Relaxed structures from a DFT study of a free-standing 1.02 nm thick (100) film of Al3Sc (Pm-3m); 5 atomic layers, both faces Al-terminated, with 6 H atoms/nm² adsorbed in an ordered layer on the top face

They can include metastable forms, forms that only their symmetry keeps from distorting, and reference structures, such as a clean host or a free molecule. Many lattices were held, and may come from another functional.

A film (8 Al, 1 H and 2 Sc atoms), relaxed in PBEsol:
11
Lattice="4.0866 0 0 0 4.0866 0 0 0 23.2" pbc="T T F"
Al 2.075 0.034 7.407
Al 0.036 2.073 7.407
Al 2.081 2.078 9.449
Sc 0.036 0.034 9.505
Al 2.086 0.035 11.529
Al 0.038 2.082 11.529
Sc 0.046 0.043 13.594
Al 2.1 2.097 13.586
H 0.391 0.393 15.508
Al 4.025 2.125 15.726
Al 2.125 4.017 15.728

A film (8 Al, 1 H and 2 Sc atoms), relaxed in PBEsol:
11
Lattice="4.0866 0 0 0 4.0866 0 0 0 23.2" pbc="T T F"
Al 2.055 0.007 7.419
Al 0.012 2.05 7.419
Sc 0.011 0.009 9.514
Al 2.055 2.052 9.462
Al 2.054 0.009 11.54
Al 0.013 2.051 11.54
Sc 0.006 0.003 13.595
Al 2.048 2.045 13.629
H 4.054 4.066 15.555
Al 0.008 2.04 15.713
Al 2.041 4.086 15.71

A film (8 Al, 1 H and 2 Sc atoms), relaxed in PBEsol:
11
Lattice="4.0866 0 0 0 4.0866 0 0 0 23.2" pbc="T T F"
Al 2.102 0.056 7.45
Al 0.058 2.099 7.45
Al 2.101 2.099 9.488
Sc 0.057 0.054 9.554
Al 2.097 0.062 11.571
Al 0.064 2.094 11.571
Sc 0.053 0.051 13.624
Al 2.121 2.119 13.593
H 1.082 1.079 14.905
Al 3.949 2.032 15.881
Al 2.034 3.947 15.882

A film (8 Al, 1 H and 2 Sc atoms), relaxed in PBEsol:
11
Lattice="4.0866 0 0 0 4.0866 0 0 0 23.2" pbc="T T F"
Al 0.012 1.952 7.428
Al 2.055 3.995 7.423
Al 2.054 1.952 9.466
Sc 0.01 3.996 9.52
Al 0.009 1.953 11.539
Al 2.052 3.997 11.526
Sc 0.006 3.996 13.547
Al 2.051 1.952 13.63
Al 2.049 3.995 15.497
Al 0.007 1.953 15.702
H 4.051 1.957 17.316

A film (8 Al, 1 H and 2 Sc atoms), relaxed in PBEsol:
11
Lattice="4.0866 0 0 0 4.0866 0 0 0 23.2" pbc="T T F"
Al 2.094 0.053 7.318
Al 0.055 2.092 7.318
Sc 0.053 0.051 9.435
Al 2.096 2.094 9.355
Al 2.104 0.061 11.443
Al 0.063 2.102 11.443
Sc 0.068 0.066 13.474
Al 2.096 2.095 13.485
Al 2.133 0.155 15.529
Al 0.157 2.131 15.529
H 1.394 1.392 16.641

A film (8 Al, 1 H and 2 Sc atoms), relaxed in r2SCAN:
11
Lattice="4.0866 0 0 0 4.0866 0 0 0 23.2" pbc="T T F"
Al 2.091 0.057 7.317
Al 0.059 2.089 7.317
Al 2.096 2.095 9.341
Sc 0.053 0.051 9.428
Al 2.102 0.062 11.449
Al 0.064 2.101 11.449
Sc 0.069 0.067 13.486
Al 2.098 2.096 13.485
Al 2.127 0.173 15.529
Al 0.175 2.125 15.529
H 1.377 1.376 16.639
